Relaxed structures from a DFT study of these cases:
- a C vacancy with 3 N in place of 3 Si beside it near the interface of SiO2 on the polar faces of 4H-SiC
- a C vacancy near the interface of SiO2 on the polar faces of 4H-SiC

They can include metastable forms and reference structures, such as a clean host or a free molecule. Learned potentials proposed many of the starting structures, and made any amorphous part.

A periodic cell (C90H8N3O63Si117, charge -1), relaxed in r2SCAN:
281
Lattice="11.0972 0 0 -0.4268 11.089 0 -0.8096 0.6209 25.9901" pbc="T T T"
C 4.044 4.616 0.505
C 4.912 1.613 0.637
C 3.152 7.605 0.626
C 7.937 1.018 0.737
C 1.863 2.362 0.748
C 0.95 5.279 0.726
C 6.138 6.841 0.701
C 8.252 9.007 0.699
C 2.296 10.539 0.747
C 10.824 0.091 0.76
C 9.988 3.029 0.784
C 7.011 3.867 0.777
C 9.159 6.042 0.817
C 0.158 8.267 0.796
C 5.284 9.793 0.775
Si 3.605 2.878 1.226
Si 2.734 5.834 1.168
Si 6.573 2.153 1.349
Si 5.719 5.109 1.299
Si 4.858 8.063 1.333
Si 1.872 8.797 1.334
Si 7.011 10.299 1.274
Si 1.434 0.641 1.369
Si 0.581 3.557 1.38
Si 8.712 4.292 1.399
Si -0.249 6.563 1.433
Si 7.831 7.3 1.356
Si 9.958 9.479 1.376
Si 4.014 11.021 1.352
Si 9.606 1.345 1.5
C 3.597 2.879 3.147
C 2.729 5.825 3.116
C 1.437 0.647 3.244
C 6.568 2.129 3.232
C 5.707 5.089 3.195
C 7.851 7.298 3.237
C 4.858 8.049 3.214
C 1.879 8.784 3.218
C 7.009 10.291 3.192
C 4.012 11.013 3.227
C 9.569 1.369 3.335
C 0.588 3.587 3.254
C 8.705 4.328 3.271
C -0.249 6.55 3.283
C 9.972 9.501 3.256
Si 3.155 1.157 3.833
Si 5.287 3.363 3.844
Si 2.312 4.106 3.807
Si 4.429 6.317 3.826
Si 1.47 7.051 3.843
Si 6.569 8.552 3.843
Si 6.146 0.412 3.861
Si 0.179 1.874 3.919
Si 8.261 2.608 3.917
Si 10.413 4.822 3.894
Si 7.415 5.572 3.866
Si 9.557 7.784 3.893
Si 3.581 9.282 3.855
Si 0.593 10.004 3.872
Si 8.7 10.731 3.906
C 6.141 0.4 5.749
C 3.148 1.152 5.714
C 5.287 3.358 5.738
C 2.311 4.108 5.7
C 4.438 6.316 5.731
C 1.465 7.051 5.731
C 6.569 8.552 5.744
C 3.582 9.277 5.742
C 0.164 1.878 5.792
C 8.244 2.604 5.811
C 10.403 4.829 5.768
C 7.42 5.576 5.756
C 9.56 7.79 5.773
C 0.595 10.006 5.763
C 8.699 10.738 5.787
Si 1.456 0.649 6.383
Si 9.543 1.377 6.417
Si 6.514 2.107 6.444
Si 3.58 2.867 6.354
Si 0.611 3.616 6.365
Si 8.693 4.335 6.407
Si 5.715 5.076 6.382
Si 2.735 5.819 6.365
Si -0.242 6.556 6.376
Si 7.842 7.309 6.377
Si 4.861 8.044 6.367
Si 1.884 8.771 6.377
Si 9.988 9.514 6.409
Si 6.989 10.272 6.407
Si 4 11.018 6.357
C 3.569 2.861 8.2
C 0.613 3.624 8.226
C 2.738 5.821 8.245
C -0.233 6.562 8.249
C 7.844 7.321 8.249
C 3.986 11.017 8.215
C 1.457 0.651 8.264
C 9.541 1.376 8.293
C 8.697 4.327 8.29
C 5.725 5.068 8.27
C 4.872 8.042 8.264
C 1.885 8.761 8.271
C 9.992 9.524 8.292
C 6.991 10.291 8.309
C 6.466 2.081 8.361
Si 9.143 6.096 8.846
Si 5.267 9.792 8.85
Si 2.318 10.495 8.838
Si 1.896 2.409 8.859
Si 10.042 3.092 8.871
Si 6.965 3.773 8.925
Si 4 4.557 8.866
Si 1.044 5.326 8.907
Si 6.149 6.794 8.901
Si 3.176 7.521 8.912
Si 0.18 8.281 8.909
Si 8.27 9.046 8.915
Si -0.664 11.26 8.924
Si 7.815 0.952 8.987
Si 4.69 1.624 9.182
C 2.185 2.468 10.746
C 10.164 3.081 10.725
C 9.172 6.125 10.691
C 7.064 3.634 10.813
C 3.988 4.333 10.757
C 1.068 5.328 10.814
C 6.149 6.746 10.788
C 3.21 7.457 10.814
C 0.221 8.302 10.795
C 8.246 9.105 10.801
C 5.147 9.854 10.813
C 2.578 10.477 10.767
C 4.031 10.836 10.763
C -0.538 11.293 10.808
C 7.838 1.096 10.94
N 3.695 2.811 10.927
Si 8.808 4.324 11.13
Si 1.713 0.721 11.415
Si 5.747 4.908 11.406
Si -0.226 6.552 11.416
Si 7.866 7.291 11.402
Si 1.973 8.755 11.42
Si 10.04 9.566 11.399
Si 6.937 10.384 11.446
Si 9.67 1.439 11.483
N 6.9 2.222 11.522
Si 0.752 3.597 11.472
Si 2.797 5.697 11.468
Si 4.877 8.021 11.468
C 8.817 4.34 12.843
C 6.691 2.183 13.118
C 1.608 0.657 13.277
C 5.836 5.062 13.254
C -0.232 6.534 13.314
C 7.923 7.264 13.289
C 1.944 8.808 13.29
C 10.035 9.555 13.255
C 7 10.278 13.319
C 9.66 1.44 13.432
C 0.646 3.601 13.417
C 2.828 5.807 13.371
C 4.935 8.069 13.405
N 4.073 10.967 13.697
Si 7.671 5.414 13.796
Si 9.629 7.806 13.845
Si 6.166 0.463 13.877
C 3.645 2.886 13.936
Si 8.409 2.864 13.864
Si 5.368 3.382 13.942
Si 10.273 4.772 13.876
Si 4.582 6.277 13.911
Si 1.494 7.056 13.9
Si 0.653 10.036 13.87
Si 8.745 10.784 13.911
Si 0.318 1.854 13.988
Si 6.68 8.521 13.961
Si 3.272 1.138 14.112
Si 2.338 4.12 14.137
Si 3.61 9.272 14.057
C 8.775 4.399 15.155
H 1.338 7.175 15.346
O 6.246 0.741 15.48
O 4.849 6.144 15.537
O 9.556 7.948 15.476
O 0.6 10.149 15.525
O 8.739 10.531 15.544
O 5.849 3.662 15.556
O 7.011 8.576 15.598
O 2.986 0.779 15.711
O 0.489 1.624 15.655
O 1.836 4.59 15.688
O 3.349 8.927 15.656
Si 8.516 9.022 16.118
Si 1.51 0.45 16.249
H 8.731 4.433 16.241
Si 5.274 4.866 16.463
Si 6.275 0.872 17.075
H 10.451 1.809 17.112
Si 2.442 5.124 17.081
O 2.546 6.736 17.139
Si 3.116 8.246 17.116
O 3.912 4.452 17.256
O 7.499 1.872 17.37
O 4.933 1.543 17.713
O 6.272 5.316 17.659
O 8.826 8.997 17.686
O 6.084 10.475 17.717
O 4.579 8.232 17.783
O 1.139 11.448 17.861
O 10.07 1.596 17.976
O 2.106 9.084 18.076
Si 8.661 2.205 18.421
O 1.586 4.63 18.371
O 8.764 3.823 18.585
Si 5.629 9.157 18.555
O 8.983 6.53 18.73
Si 8.426 8.044 18.923
O 6.818 8.147 18.977
Si 1.492 10.296 18.957
Si 4.571 2.271 19.12
Si 5.876 5.104 19.242
O 2.995 2.602 19.29
O 5.462 3.558 19.44
Si 8.706 5.137 19.524
Si 1.91 3.726 19.674
H 4.821 6.007 19.697
O 0.11 9.975 19.724
O 8.213 1.465 19.796
O 4.958 9.663 19.923
O 7.216 5.305 20.139
O 0.525 3.06 20.202
O 2.552 10.671 20.15
O 4.992 1.221 20.27
O 9.029 8.644 20.286
Si 4.104 10.814 20.632
O 9.784 4.925 20.709
O 2.464 4.648 20.923
Si -0.998 9.705 20.858
Si 8.699 1.191 21.302
Si -0.515 3.646 21.311
O 9.294 11.019 21.357
O 9.537 2.509 21.75
O 1.047 6.704 21.767
O -0.267 9.017 22.13
O 7.373 0.955 22.229
Si 1.66 5.259 22.195
O 4.543 10.693 22.191
O 0.418 4.235 22.523
Si 0.173 7.62 22.778
Si 5.633 11.534 23.061
O 9.944 6.772 23.21
O 2.527 5.537 23.532
O 5.218 1.57 23.831
O 8.809 4.435 24.099
O 1.116 7.891 24.073
O 4.07 3.685 24.216
O 9.743 2.011 24.319
O 5.077 5.967 24.319
O 3.919 8.156 24.27
O 6.658 8.231 24.28
O 2.367 10.089 24.325
O 8.693 10.352 24.335
O 6.149 10.642 24.294
O -0.019 11.224 24.33
O 2.613 1.554 24.355
Si 9.566 5.851 24.476
Si 3.669 5.165 24.619
Si 4.059 2.188 24.745
Si 5.306 7.493 24.825
Si 2.424 8.537 24.771
Si 7.295 9.656 24.837
Si 1.483 11.296 24.896
Si 9.613 11.605 24.888
Si 8.775 3.099 25.049
O 7.424 2.117 25.327
O -0.118 5.64 25.287
O 8.516 6.731 25.356
H 0.969 2.997 25.643
H 6.237 4.479 25.673
H -0.677 8.842 25.691
H 4.449 10.421 25.672

A periodic cell (C90H8N3O63Si117, charge -2, net moment 1 μB), relaxed in r2SCAN:
281
Lattice="11.0972 0 0 -0.4268 11.089 0 -0.8096 0.6209 25.9901" pbc="T T T"
C 4.072 4.646 0.489
C 4.949 1.644 0.631
C 3.184 7.641 0.61
C 10.867 0.124 0.744
C 7.978 1.051 0.719
C 1.902 2.391 0.736
C 0.986 5.313 0.708
C 6.169 6.878 0.682
C 8.29 9.043 0.679
C 2.334 10.575 0.743
C 10.03 3.062 0.762
C 7.048 3.903 0.752
C 9.199 6.083 0.793
C 0.203 8.307 0.788
C 5.321 9.829 0.769
Si 3.641 2.907 1.222
Si 2.769 5.868 1.16
Si 6.615 2.186 1.331
Si 5.753 5.143 1.277
Si 7.869 7.337 1.336
Si 4.891 8.101 1.328
Si 1.915 8.836 1.341
Si 7.05 10.332 1.266
Si 1.476 0.673 1.371
Si 0.623 3.588 1.363
Si 8.755 4.331 1.368
Si -0.207 6.602 1.418
Si 10 9.514 1.368
Si 4.05 11.054 1.354
Si 9.651 1.375 1.482
C 3.64 2.911 3.139
C 2.772 5.864 3.106
C 1.491 0.679 3.246
C 6.618 2.161 3.211
C 0.642 3.617 3.231
C 8.762 4.37 3.232
C 5.749 5.13 3.17
C 7.896 7.337 3.213
C 4.895 8.093 3.212
C 1.933 8.826 3.227
C 10.02 9.535 3.246
C 7.055 10.322 3.179
C 4.055 11.05 3.227
C 9.628 1.395 3.311
C -0.196 6.592 3.264
Si 5.333 3.403 3.818
Si 2.36 4.144 3.799
Si 7.465 5.61 3.832
Si 4.472 6.361 3.82
Si 1.52 7.095 3.847
Si 6.612 8.584 3.841
Si 6.19 0.437 3.853
Si 3.207 1.19 3.854
Si 0.236 1.905 3.916
Si 8.327 2.643 3.868
Si 10.479 4.86 3.863
Si 9.603 7.818 3.883
Si 3.631 9.332 3.887
Si 0.64 10.039 3.887
Si 8.745 10.762 3.902
C 6.192 0.423 5.734
C 3.209 1.192 5.748
C 8.334 2.643 5.734
C 5.339 3.399 5.701
C 2.364 4.153 5.69
C 10.494 4.869 5.722
C 7.481 5.61 5.71
C 4.483 6.368 5.722
C 1.522 7.106 5.735
C 6.612 8.575 5.735
C 0.234 1.902 5.783
C 9.608 7.818 5.76
C 3.639 9.345 5.797
C 0.644 10.04 5.774
C 8.74 10.762 5.777
Si 6.614 2.141 6.33
Si 3.626 2.924 6.349
Si 8.792 4.379 6.315
Si 5.77 5.128 6.333
Si 1.516 0.673 6.43
Si 9.609 1.403 6.395
Si 0.674 3.639 6.372
Si 2.781 5.867 6.365
Si -0.183 6.594 6.368
Si 7.889 7.337 6.369
Si 4.912 8.092 6.41
Si 1.936 8.826 6.427
Si 10.03 9.543 6.416
Si 7.027 10.287 6.423
Si 4.07 11.087 6.447
C 9.61 1.393 8.247
C 6.627 2.139 8.179
C 3.601 2.961 8.204
C 0.686 3.635 8.227
C 8.836 4.381 8.163
C 5.802 5.113 8.212
C 2.777 5.874 8.243
C -0.173 6.596 8.236
C 7.884 7.337 8.24
C 1.532 0.659 8.303
C 4.907 8.093 8.311
C 1.952 8.83 8.319
C 10.026 9.539 8.286
C 7.007 10.284 8.304
C 4.085 11.159 8.393
Si 7.139 3.839 8.627
Si 10.103 3.092 8.847
Si 4.069 4.665 8.835
Si 9.201 6.124 8.817
Si 4.927 1.915 8.937
Si 1.082 5.334 8.909
Si 6.191 6.83 8.919
Si 0.224 8.316 8.917
Si 8.298 9.057 8.931
Si -0.623 11.269 8.94
Si 7.904 0.914 8.978
Si 1.937 2.401 8.968
Si 3.207 7.559 8.951
Si 5.293 9.849 9.016
Si 2.412 10.56 9.009
N 7.374 3.627 10.317
N 5.04 3.065 10.504
C 10.1 3.057 10.703
C 4.098 4.56 10.691
C 9.17 6.077 10.661
C 7.97 0.808 10.785
C 1.875 2.333 10.762
C 1.033 5.285 10.809
C 6.177 6.812 10.828
C 0.196 8.266 10.794
C 8.249 8.999 10.809
C -0.59 11.215 10.811
C 6.18 3.67 10.899
C 3.201 7.418 10.854
C 2.538 10.435 10.937
C 5.133 9.816 10.961
Si 8.822 4.293 11.072
Si 1.585 0.677 11.419
Si 9.575 1.371 11.437
Si 0.687 3.514 11.44
Si -0.249 6.523 11.391
Si 7.893 7.266 11.41
Si 9.994 9.523 11.396
Si 2.716 5.651 11.507
Si 4.864 8.032 11.521
Si 1.917 8.717 11.456
Si 6.968 10.324 11.46
Si 5.605 5.227 11.631
N 3.959 10.693 11.585
C 8.604 4.279 12.781
C 3.991 10.905 13.171
C 1.473 0.635 13.268
C -0.319 6.482 13.282
C 7.882 7.234 13.298
C 1.846 8.727 13.316
C 9.987 9.516 13.264
C 7.003 10.246 13.34
C 9.576 1.416 13.435
C 0.546 3.578 13.399
C 2.747 5.779 13.405
C 4.882 8.018 13.449
C 5.736 5.104 13.459
C 6.585 2.156 13.778
Si 10.155 4.727 13.788
Si 7.598 5.407 13.83
Si 9.577 7.775 13.848
Si 6.115 0.381 13.9
Si 3.174 1.127 13.919
Si 8.308 2.812 13.888
C 3.558 2.896 13.914
Si 1.385 7.001 13.907
Si 0.589 10.004 13.872
Si 8.705 10.751 13.928
Si 0.228 1.83 13.974
Si 4.467 6.3 14.04
Si 6.636 8.5 13.967
Si 3.518 9.189 14.033
Si 2.223 4.104 14.144
Si 5.271 3.389 14.176
C 8.743 4.393 15.108
H 1.218 7.091 15.352
O 3.007 0.668 15.536
O 9.521 7.902 15.488
O 0.556 10.123 15.533
O 5.431 11.281 15.535
O 0.493 1.618 15.645
O 6.967 8.511 15.608
O 8.705 10.48 15.572
O 1.778 4.544 15.727
O 4.619 6.239 15.685
O 3.285 8.873 15.663
O 5.633 3.782 15.786
Si 8.465 8.967 16.122
Si 1.54 0.435 16.172
H 8.777 4.451 16.192
Si 5.09 5.011 16.647
H 10.391 1.733 17.03
Si 6.111 0.64 17.052
Si 2.269 5.128 17.142
Si 3.029 8.201 17.121
O 7.382 1.638 17.217
O 2.312 6.746 17.2
O 3.757 4.567 17.46
O 4.824 1.424 17.686
O 8.7 8.911 17.704
O 6.105 5.464 17.826
O 4.482 8.101 17.829
O 1.194 11.482 17.797
O 9.966 1.567 17.887
O 5.974 10.353 17.883
O 2.087 9.107 18.088
Si 8.511 2.095 18.28
O 1.406 4.55 18.399
O 8.539 3.724 18.455
O 8.847 6.42 18.683
Si 5.506 9.014 18.657
Si 8.335 7.941 18.933
Si 1.449 10.329 18.918
Si 4.53 2.177 19.087
O 6.733 8.062 19.113
O 2.97 2.556 19.279
O 5.457 3.448 19.377
Si 5.803 5.027 19.378
Si 8.613 5.003 19.445
O 0.027 10.009 19.619
O 8.122 1.4 19.703
Si 1.852 3.64 19.666
H 4.758 5.827 20.012
O 4.772 9.495 20.009
O 4.965 1.119 20.229
O 0.527 2.893 20.238
O 7.191 5.164 20.213
O 2.448 10.685 20.176
O 9.055 8.511 20.258
O 9.778 4.776 20.541
Si 4.009 10.749 20.651
Si 10.064 9.655 20.776
O 2.405 4.578 20.908
Si 8.622 1.124 21.205
Si -0.555 3.543 21.261
O 9.193 10.933 21.265
O 9.47 2.425 21.695
O 1.053 6.675 21.744
O -0.231 9.02 22.043
O 7.307 0.905 22.15
Si 1.611 5.208 22.174
O 4.462 10.686 22.213
O 0.335 4.211 22.474
Si 0.205 7.639 22.732
Si 5.596 11.515 23.034
O 9.973 6.804 23.184
O 2.49 5.464 23.516
O 5.228 1.575 23.819
O 1.16 7.93 24.017
O 8.835 4.475 24.087
O 4.142 3.713 24.217
O 9.788 2.053 24.3
O 5.06 6.013 24.283
O 3.945 8.211 24.251
O 6.686 8.254 24.265
O 2.391 10.134 24.319
O 8.71 10.402 24.312
O 6.157 10.649 24.267
O 0.011 11.252 24.317
O 2.632 1.603 24.353
Si 9.602 5.889 24.456
Si 3.671 5.18 24.596
Si 4.09 2.216 24.741
Si 5.323 7.53 24.807
Si 2.449 8.58 24.753
Si 7.321 9.687 24.817
Si 1.509 11.338 24.894
Si 9.644 11.644 24.872
Si 8.813 3.134 25.031
O 7.467 2.144 25.305
O -0.08 5.68 25.265
O 8.567 6.786 25.333
H 1.012 3.017 25.632
H 6.267 4.509 25.648
H -0.619 8.89 25.683
H 4.48 10.46 25.667

A periodic cell (C90H8N3O63Si117, charge -4, net moment 1 μB), relaxed in r2SCAN:
281
Lattice="11.0972 0 0 -0.4268 11.089 0 -0.8096 0.6209 25.9901" pbc="T T T"
C 4.072 4.65 0.484
C 4.952 1.648 0.628
C 3.185 7.649 0.612
C 10.869 0.125 0.74
C 7.982 1.062 0.722
C 1.91 2.397 0.734
C 0.991 5.315 0.714
C 6.174 6.879 0.68
C 8.293 9.048 0.677
C 2.334 10.584 0.748
C 10.029 3.073 0.754
C 7.047 3.91 0.754
C 9.201 6.088 0.796
C 0.205 8.311 0.791
C 5.322 9.832 0.771
Si 3.647 2.912 1.225
Si 2.778 5.873 1.17
Si 6.61 2.194 1.338
Si 5.747 5.146 1.286
Si 7.869 7.344 1.341
Si 4.897 8.102 1.336
Si 1.914 8.842 1.345
Si 7.053 10.336 1.278
Si 1.47 0.685 1.379
Si 0.624 3.582 1.369
Si 8.755 4.335 1.366
Si -0.206 6.607 1.424
Si 9.999 9.52 1.372
Si 4.053 11.061 1.356
Si 9.665 1.382 1.485
C 3.638 2.91 3.144
C 2.776 5.862 3.11
C 6.615 2.162 3.211
C 0.641 3.62 3.232
C 8.762 4.368 3.232
C 5.75 5.132 3.175
C 7.897 7.335 3.216
C 4.895 8.096 3.215
C 1.934 8.825 3.228
C 7.056 10.317 3.183
C 4.058 11.052 3.228
C 1.494 0.676 3.25
C 9.624 1.399 3.312
C -0.197 6.595 3.266
C 10.021 9.539 3.251
Si 5.334 3.401 3.815
Si 2.356 4.144 3.801
Si 7.466 5.608 3.835
Si 4.472 6.363 3.817
Si 1.522 7.091 3.847
Si 6.609 8.585 3.837
Si 6.196 0.435 3.853
Si 3.206 1.186 3.857
Si 0.235 1.905 3.902
Si 8.324 2.636 3.87
Si 10.481 4.861 3.863
Si 9.604 7.818 3.883
Si 3.633 9.333 3.89
Si 0.644 10.04 3.887
Si 8.74 10.768 3.9
C 6.192 0.418 5.735
C 8.334 2.639 5.737
C 5.338 3.393 5.702
C 2.366 4.147 5.693
C 10.492 4.864 5.724
C 7.481 5.605 5.714
C 4.484 6.361 5.724
C 1.524 7.1 5.737
C 6.613 8.567 5.734
C 3.212 1.185 5.752
C 0.237 1.897 5.776
C 9.608 7.814 5.762
C 3.64 9.338 5.8
C 0.645 10.034 5.776
C 8.741 10.757 5.777
Si 6.614 2.138 6.333
Si 8.79 4.373 6.321
Si 5.771 5.12 6.337
Si 1.517 0.668 6.429
Si 9.613 1.399 6.391
Si 3.628 2.918 6.353
Si 0.675 3.633 6.371
Si 2.783 5.861 6.368
Si -0.183 6.589 6.369
Si 7.889 7.332 6.371
Si 4.914 8.086 6.412
Si 1.938 8.821 6.428
Si 10.03 9.539 6.417
Si 7.027 10.28 6.42
Si 4.072 11.082 6.45
C 9.616 1.391 8.241
C 6.63 2.135 8.181
C 3.603 2.957 8.207
C 0.687 3.632 8.226
C 8.835 4.376 8.17
C 5.804 5.108 8.218
C 2.78 5.869 8.246
C -0.171 6.592 8.238
C 7.885 7.332 8.244
C 1.533 0.655 8.301
C 4.909 8.088 8.315
C 1.953 8.826 8.322
C 10.026 9.535 8.289
C 7.006 10.276 8.297
C 4.087 11.156 8.396
Si 7.138 3.831 8.641
Si 10.104 3.088 8.849
Si 4.072 4.658 8.843
Si 9.201 6.119 8.821
Si 1.084 5.33 8.911
Si 6.193 6.823 8.926
Si 0.225 8.313 8.919
Si 8.298 9.055 8.934
Si -0.621 11.267 8.942
Si 7.913 0.904 8.973
Si 4.931 1.917 8.952
Si 1.937 2.396 8.972
Si 3.209 7.554 8.954
Si 5.295 9.848 9.017
Si 2.414 10.559 9.011
N 7.371 3.619 10.332
N 5.037 3.059 10.508
C 10.101 3.055 10.703
C 4.105 4.553 10.697
C 9.173 6.072 10.662
C 7.993 0.789 10.757
C 1.874 2.328 10.758
C 1.037 5.282 10.81
C 6.179 6.801 10.835
C 0.198 8.262 10.795
C 8.25 8.991 10.81
C -0.583 11.21 10.812
C 6.184 3.643 10.938
C 3.203 7.416 10.857
C 2.54 10.434 10.938
C 5.136 9.814 10.963
Si 8.822 4.286 11.081
Si 1.588 0.678 11.418
Si 9.572 1.367 11.428
Si 0.689 3.507 11.438
Si -0.247 6.519 11.393
Si 7.896 7.261 11.412
Si 9.993 9.521 11.395
Si 2.723 5.644 11.509
Si 4.868 8.029 11.522
Si 1.919 8.717 11.456
Si 6.974 10.332 11.456
Si 5.611 5.211 11.65
N 3.96 10.69 11.589
C 8.614 4.282 12.789
C 3.994 10.913 13.178
C 1.472 0.639 13.271
C -0.314 6.484 13.284
C 7.884 7.239 13.3
C 1.849 8.73 13.316
C 9.988 9.517 13.264
C 7.003 10.255 13.337
C 9.57 1.418 13.426
C 0.549 3.58 13.401
C 2.748 5.782 13.407
C 5.739 5.107 13.478
C 4.882 8.022 13.452
C 6.579 2.161 13.742
Si 10.151 4.723 13.796
Si 7.605 5.406 13.838
Si 9.58 7.775 13.844
Si 6.127 0.433 13.897
Si 3.178 1.145 13.921
Si 8.258 2.802 13.868
C 3.561 2.904 13.937
Si 1.388 7.003 13.903
Si 0.589 10.007 13.867
Si 8.7 10.76 13.92
Si 0.218 1.833 13.965
Si 4.468 6.301 14.04
Si 6.637 8.512 13.959
Si 3.523 9.205 14.026
Si 2.235 4.097 14.142
Si 5.298 3.359 14.181
C 8.751 4.412 15.115
H 1.222 7.098 15.348
O 3.002 0.659 15.54
O 9.525 7.906 15.489
O 0.55 10.119 15.534
O 5.417 11.222 15.536
O 0.479 1.614 15.645
O 6.967 8.512 15.607
O 8.707 10.484 15.571
O 1.765 4.56 15.729
O 4.594 6.253 15.694
O 3.281 8.878 15.663
O 5.631 3.798 15.807
Si 8.464 8.97 16.111
Si 1.532 0.435 16.161
H 8.79 4.495 16.199
Si 5.077 5.023 16.645
Si 6.098 0.629 17.03
H 10.375 1.723 17.005
Si 2.259 5.139 17.137
Si 3.026 8.206 17.113
O 7.366 1.628 17.219
O 2.297 6.758 17.217
O 3.746 4.586 17.476
O 4.813 1.421 17.672
O 8.692 8.91 17.699
O 6.085 5.487 17.835
O 4.477 8.103 17.832
O 1.181 11.486 17.793
O 9.959 1.583 17.873
O 5.965 10.363 17.905
O 2.093 9.116 18.092
Si 8.498 2.093 18.267
O 1.396 4.558 18.4
O 8.517 3.721 18.459
O 8.832 6.419 18.686
Si 5.496 9.019 18.66
Si 8.326 7.944 18.927
Si 1.445 10.337 18.911
Si 4.524 2.176 19.068
O 6.726 8.072 19.124
O 2.965 2.559 19.272
O 5.452 3.446 19.367
Si 5.787 5.028 19.377
Si 8.596 5.001 19.444
O 0.024 10.011 19.616
O 8.126 1.397 19.697
Si 1.848 3.646 19.659
H 4.745 5.816 20.032
O 4.753 9.489 20.014
O 4.959 1.119 20.214
O 0.524 2.896 20.232
O 7.176 5.163 20.215
O 2.439 10.697 20.176
O 9.055 8.508 20.252
O 9.766 4.773 20.537
Si 4.002 10.755 20.648
Si 10.064 9.652 20.773
O 2.403 4.578 20.904
Si 8.618 1.122 21.2
Si -0.559 3.544 21.257
O 9.188 10.928 21.258
O 9.471 2.421 21.687
O 1.05 6.674 21.74
O -0.228 9.017 22.035
O 7.301 0.908 22.139
Si 1.612 5.208 22.174
O 4.459 10.696 22.207
O 0.333 4.212 22.465
Si 0.21 7.64 22.736
Si 5.592 11.523 23.036
O 9.977 6.81 23.185
O 2.492 5.462 23.51
O 5.221 1.584 23.81
O 1.174 7.935 24.007
O 8.853 4.479 24.07
O 4.144 3.717 24.206
O 2.629 1.608 24.346
O 9.781 2.054 24.297
O 5.053 6.024 24.271
O 3.948 8.225 24.252
O 6.683 8.262 24.257
O 2.385 10.143 24.314
O 8.705 10.41 24.299
O 6.156 10.653 24.26
O 0.01 11.259 24.316
Si 9.606 5.893 24.462
Si 3.671 5.182 24.604
Si 4.086 2.222 24.748
Si 5.322 7.535 24.812
Si 2.452 8.592 24.764
Si 7.321 9.693 24.821
Si 1.508 11.346 24.905
Si 9.642 11.648 24.879
Si 8.81 3.143 25.032
O 7.459 2.163 25.296
O -0.073 5.693 25.262
O 8.566 6.789 25.33
H 1.02 3.024 25.63
H 6.268 4.514 25.65
H -0.619 8.893 25.686
H 4.48 10.466 25.669
